Relaxed surfaces of CoFe2Sb3 (P63/mmc)

Miller indices refer to the conventional cell with roughly a = 4.0 Å, c = 15.6 Å. A slab's termination, or an adsorbate's site, needn't be the most stable one. Unless it was free, the lattice is the bulk crystal's, which may come from another functional.

A (10-10) slab (8 Co, 16 Fe and 24 Sb atoms), relaxed in r2SCAN:
48
Lattice="4.0166 0 0 0 15.2191 0 0 0 27.3087" pbc="T T F"
Sb 2.008 3.805 7.127
Sb 2.008 8.626 7.27
Sb 2.008 14.202 7.27
Fe 0 2.524 8.342
Fe 0 5.086 8.342
Fe 0 10.046 8.385
Fe 0 12.783 8.385
Co 0 0 8.51
Co 0 7.609 8.51
Sb 2.008 1.199 9.501
Sb 2.008 6.41 9.501
Sb 2.008 11.414 9.485
Sb 0 3.805 10.718
Sb 0 8.783 10.746
Sb 0 14.045 10.746
Co 2.008 0.022 11.907
Fe 2.008 2.52 11.887
Fe 2.008 5.089 11.887
Co 2.008 7.587 11.907
Fe 2.008 10.131 11.889
Fe 2.008 12.698 11.889
Sb 0 1.198 13.085
Sb 0 6.412 13.085
Sb 0 11.414 13.085
Sb 2.008 3.805 14.224
Sb 2.008 8.807 14.223
Sb 2.008 14.021 14.223
Fe 0 2.521 15.42
Fe 0 5.088 15.42
Co 0 7.632 15.402
Fe 0 10.13 15.422
Fe 0 12.699 15.422
Co 0 15.197 15.402
Sb 2.008 1.174 16.562
Sb 2.008 6.436 16.562
Sb 2.008 11.414 16.591
Sb 0 3.805 17.823
Sb 0 8.809 17.808
Sb 0 14.02 17.808
Co 2.008 0 18.799
Co 2.008 7.61 18.799
Fe 2.008 2.437 18.923
Fe 2.008 5.173 18.923
Fe 2.008 10.133 18.967
Fe 2.008 12.695 18.967
Sb 0 1.017 20.039
Sb 0 6.593 20.039
Sb 0 11.414 20.182

A (11-22) slab (12 Co, 24 Fe and 36 Sb atoms), relaxed in r2SCAN:
72
Lattice="7.049 0 0 0 15.7402 0 0 0 26.5283" pbc="T T F"
Sb 4.661 12.617 7.103
Co 6.956 13.738 7.544
Sb 2.339 14.723 7.564
Sb 6.032 9.55 8.163
Fe 0.11 0.319 8.288
Sb 4.828 1.585 8.268
Fe 3.638 10.805 8.706
Fe 6.964 2.879 8.964
Sb 1.114 11.97 8.992
Sb 2.197 4.214 9.05
Sb 4.684 6.334 9.405
Co 3.482 13.166 9.389
Co 7.009 5.303 9.567
Sb 5.777 14.329 9.703
Fe 3.481 15.652 9.863
Fe 6.903 7.735 9.959
Sb 2.095 8.898 10.003
Fe 4.555 8.978 10.222
Sb 1.246 1.164 10.439
Fe 3.56 2.421 10.525
Fe 6.969 10.224 10.644
Sb 4.697 11.594 11.031
Sb 5.788 3.724 11.11
Co 3.472 4.826 11.313
Co 7.025 12.67 11.3
Sb 1.163 5.989 11.645
Sb 2.284 13.822 11.58
Fe 3.561 7.282 11.789
Fe 7.015 15.111 11.969
Sb 4.676 0.622 12.252
Sb 5.924 8.459 12.404
Fe 3.482 9.691 12.467
Fe 7.018 1.867 12.656
Sb 2.314 3.147 12.948
Sb 1.139 10.97 12.921
Co 3.487 12.123 13.216
Co 7.011 4.315 13.309
Sb 4.663 5.468 13.603
Sb 5.838 13.291 13.577
Fe 3.493 14.571 13.868
Fe 7.006 6.747 14.058
Sb 2.399 7.979 14.12
Sb 1.151 0.076 14.273
Fe 3.491 1.327 14.555
Fe 0.037 9.156 14.736
Sb 5.809 2.616 14.945
Sb 4.687 10.449 14.879
Co 3.5 3.768 15.225
Co 6.997 11.612 15.211
Sb 2.263 12.714 15.415
Sb 1.173 4.844 15.494
Fe 3.445 6.214 15.881
Fe 0.036 14.017 15.999
Sb 4.771 15.274 16.086
Fe 1.031 7.46 16.303
Sb 5.62 7.54 16.521
Fe 3.379 8.703 16.566
Fe 7.006 0.786 16.662
Sb 2.252 2.109 16.821
Co 3.485 11.135 16.957
Co 7.007 3.272 17.136
Sb 1.16 10.104 17.119
Sb 4.639 4.468 17.532
Sb 5.722 12.224 17.474
Fe 3.44 13.56 17.56
Fe 0.114 5.633 17.818
Fe 3.635 0.379 18.236
Sb 1.304 14.853 18.256
Sb 2.508 6.889 18.362
Sb 5.863 1.715 18.96
Co 3.431 2.7 18.981
Sb 1.136 3.821 19.421

A (10-11) slab (16 Co, 32 Fe and 48 Sb atoms), relaxed in r2SCAN:
96
Lattice="8.1131 0 0 1.9886 15.6141 0 0 0 27.8862" pbc="T T F"
Sb 2.574 10.761 7.371
Sb 5.689 10.961 7.409
Fe 6.171 1.794 7.891
Sb 4.055 7.969 7.876
Sb 8.196 8 7.888
Sb 0.148 0.294 8.213
Fe 2.047 4.304 8.295
Fe 6.133 4.28 8.309
Sb 6.372 15.602 8.381
Fe 8.256 2.916 8.933
Co 2.084 6.682 8.92
Co 6.128 6.763 8.906
Sb 8.094 13.105 9.021
Sb 4.144 12.964 9.053
Fe 2.085 9.098 9.33
Fe 6.13 9.147 9.282
Co 4.191 15.4 9.49
Sb 4.113 5.27 9.593
Sb 8.143 5.412 9.622
Fe 2.067 11.612 9.864
Fe 6.143 11.588 9.982
Sb 2.317 2.291 10.061
Sb 6.12 2.381 10.371
Co 2.068 14.074 10.38
Co 6.167 14.01 10.545
Sb 8.163 10.07 10.725
Sb 4.083 10.051 10.82
Fe 0.151 0.936 10.911
Fe 4.182 0.819 11.056
Sb 2.109 7.336 11.39
Sb 6.12 7.348 11.39
Fe 8.271 3.38 11.503
Fe 4.107 3.414 11.649
Sb 8.208 14.923 11.847
Sb 4.098 14.918 11.947
Co 4.127 5.875 12.199
Co 8.186 5.879 12.192
Sb 6.16 12.344 12.539
Sb 2.095 12.362 12.456
Fe 4.099 8.305 12.849
Fe 8.169 8.329 12.795
Sb 2.102 4.449 13.046
Sb 6.18 4.468 13.024
Fe 8.189 10.797 13.33
Fe 4.076 10.812 13.369
Sb 4.208 1.587 13.615
Sb 8.287 1.614 13.55
Co 4.113 13.237 13.904
Co 8.214 13.284 13.894
Sb 2.052 9.293 14.248
Sb 6.131 9.32 14.183
Fe 6.263 0.095 14.429
Fe 2.151 0.109 14.468
Sb 4.159 6.439 14.773
Sb 8.236 6.457 14.751
Fe 6.241 2.602 14.948
Fe 2.17 2.578 15.004
Sb 2.119 14.159 15.342
Sb 6.168 14.177 15.26
Co 2.153 5.028 15.604
Co 6.211 5.032 15.598
Sb 8.229 11.603 15.852
Sb 4.119 11.598 15.951
Fe 6.232 7.493 16.149
Fe 2.068 7.526 16.294
Sb 4.219 3.559 16.408
Sb 8.229 3.571 16.408
Fe 6.157 10.088 16.743
Fe 2.075 9.97 16.889
Sb 6.255 0.856 16.978
Sb 2.176 0.837 17.073
Co 6.161 12.511 17.254
Sb 4.219 8.524 17.427
Co 2.147 12.447 17.418
Sb 8.021 8.616 17.737
Fe 6.185 14.933 17.817
Fe 2.148 14.909 17.933
Sb 2.195 5.496 18.174
Sb 6.226 5.638 18.203
Co 8.138 11.121 18.309
Fe 4.21 1.761 18.515
Fe 8.254 1.809 18.468
Sb 8.184 13.557 18.745
Sb 4.233 13.416 18.777
Co 4.211 4.147 18.889
Co 8.255 4.225 18.878
Fe 2.082 7.992 18.865
Sb 5.956 10.92 19.417
Fe 4.205 6.624 19.489
Fe 8.291 6.604 19.503
Sb 2.079 10.614 19.586
Sb 2.144 2.91 19.908
Sb 6.282 2.939 19.92
Fe 4.169 9.113 19.907
Sb 7.766 0.145 20.426
Sb 6.639 15.563 20.389

A (21-30) slab (16 Co, 32 Fe and 48 Sb atoms, net moment 2.2 μB), relaxed in r2SCAN:
96
Lattice="10.6875 0 0 0 15.2191 0 0 0 24.9069" pbc="T T F"
Co 0.761 0.226 7.332
Sb 8.847 6.35 7.374
Sb 8.724 11.392 7.416
Sb 9.034 1.047 7.522
Sb 7.094 3.845 7.865
Sb 6.948 8.644 8.014
Sb 7.053 14.074 7.974
Fe 4.911 2.425 8.495
Fe 4.881 5.094 8.551
Fe 4.679 10.008 8.576
Sb 2.471 11.392 8.64
Fe 4.739 12.707 8.555
Sb 2.6 6.383 8.722
Co 4.874 15.177 8.74
Sb 2.628 1.09 8.769
Co 4.79 7.545 8.775
Sb 0.228 3.608 9.11
Fe 0.046 6.219 9.13
Sb 0.136 8.792 9.154
Fe 10.648 11.398 9.154
Sb 0.118 14.014 9.257
Fe 8.574 2.488 9.716
Fe 8.66 5.044 9.752
Co 8.587 7.558 9.819
Fe 8.531 10.11 9.759
Fe 8.549 12.586 9.778
Co 8.577 15.164 9.876
Sb 6.355 1.162 10.315
Sb 6.339 6.371 10.315
Sb 6.221 11.349 10.265
Sb 3.988 3.755 10.685
Sb 3.881 8.75 10.74
Sb 3.912 13.956 10.707
Fe 1.705 2.43 10.971
Fe 1.675 5.047 10.983
Fe 1.599 10.074 11.05
Fe 1.645 12.611 11.027
Co 1.599 7.549 11.059
Co 1.66 15.17 11.069
Sb 10.073 1.173 11.576
Sb 10.05 6.338 11.698
Sb 10.007 11.339 11.736
Sb 7.836 3.747 12.024
Sb 7.781 8.779 12.026
Sb 7.798 13.944 12.037
Fe 5.445 10.068 12.44
Fe 5.445 12.653 12.444
Co 5.468 15.168 12.435
Fe 5.483 2.458 12.467
Fe 5.484 5.044 12.463
Co 5.461 7.559 12.471
Sb 3.147 1.169 12.881
Sb 3.13 6.335 12.87
Sb 3.093 11.357 12.882
Sb 0.921 3.729 13.171
Sb 0.878 13.947 13.209
Sb 0.856 8.783 13.331
Co 9.269 7.561 13.838
Co 9.329 15.159 13.848
Fe 9.329 2.464 13.857
Fe 9.284 5.001 13.88
Fe 9.224 10.039 13.936
Fe 9.253 12.656 13.924
Sb 7.047 1.14 14.167
Sb 7.016 6.346 14.2
Sb 6.94 11.364 14.222
Sb 4.708 3.74 14.642
Sb 4.573 8.772 14.592
Sb 4.59 13.981 14.592
Co 2.352 7.554 15.03
Fe 2.398 2.501 15.148
Fe 2.379 4.976 15.129
Co 2.342 15.168 15.087
Fe 2.354 10.097 15.19
Fe 2.268 12.653 15.155
Sb 0.123 6.405 15.65
Sb 0.105 1.183 15.753
Fe 0.281 3.788 15.753
Sb 0.013 11.218 15.797
Fe 0.195 13.828 15.777
Sb 8.301 8.7 16.137
Co 6.138 15.155 16.132
Co 6.054 7.567 16.167
Sb 8.329 13.993 16.185
Fe 6.249 2.399 16.331
Sb 8.458 3.782 16.267
Fe 6.189 5.098 16.352
Fe 6.018 10.034 16.412
Fe 6.047 12.704 16.356
Sb 3.98 1.035 16.893
Sb 3.875 6.465 16.933
Sb 3.834 11.454 17.042
Sb 1.894 8.657 17.385
Sb 2.204 3.782 17.491
Sb 2.081 13.96 17.533
Co 10.167 7.836 17.575

A (10-16) slab (12 Co, 24 Fe and 36 Sb atoms), relaxed in r2SCAN:
72
Lattice="4.0166 0 0 0 26.0541 0 0 0 25.4107" pbc="T T F"
Sb 0 24.819 7.038
Sb 0 7.455 7.095
Sb 0 15.995 7.22
Fe 2.008 5.747 7.647
Fe 0 10.02 7.643
Sb 0 12.691 7.643
Fe 2.008 23.101 7.577
Co 0 1.254 7.712
Co 2.008 14.339 7.696
Fe 0 18.572 7.689
Sb 0 21.247 7.652
Sb 0 3.874 7.792
Sb 2.008 1.598 9.194
Sb 2.008 10.229 9.276
Sb 2.008 18.825 9.342
Co 2.008 4.183 9.571
Fe 0 8.473 9.626
Fe 2.008 12.882 9.587
Fe 2.008 21.503 9.565
Fe 0 25.817 9.558
Co 0 17.152 9.662
Sb 2.008 15.57 9.882
Sb 2.008 24.145 9.958
Sb 2.008 6.775 10.054
Sb 0 4.428 11.216
Sb 0 13.069 11.366
Sb 0 21.668 11.398
Fe 2.008 2.679 11.623
Co 0 7.004 11.71
Fe 2.008 11.343 11.714
Fe 0 15.701 11.709
Co 2.008 20.028 11.669
Fe 0 24.335 11.704
Sb 0 18.38 11.929
Sb 0 0.935 11.957
Sb 0 9.591 12.055
Sb 2.008 7.265 13.356
Sb 2.008 15.921 13.454
Sb 2.008 24.531 13.481
Fe 2.008 1.155 13.702
Fe 0 5.513 13.697
Co 2.008 9.853 13.7
Fe 2.008 18.576 13.706
Co 0 22.883 13.741
Fe 0 14.177 13.787
Sb 2.008 3.788 14.044
Sb 2.008 21.242 14.012
Sb 2.008 12.429 14.195
Sb 0 10.081 15.356
Sb 0 1.286 15.528
Sb 0 18.766 15.452
Co 2.008 25.758 15.748
Fe 0 3.974 15.823
Fe 2.008 8.384 15.784
Co 0 12.674 15.839
Fe 0 21.408 15.845
Fe 2.008 17.093 15.852
Sb 0 6.627 16.134
Sb 0 24.085 16.068
Sb 0 15.258 16.216
Sb 2.008 12.982 17.618
Co 0 2.517 17.714
Co 2.008 15.602 17.699
Fe 2.008 24.338 17.722
Sb 2.008 4.165 17.767
Fe 2.008 6.836 17.768
Fe 0 11.109 17.763
Fe 0 19.809 17.833
Sb 2.008 21.664 17.758
Sb 2.008 0.861 18.191
Sb 2.008 9.401 18.315
Sb 2.008 18.092 18.372
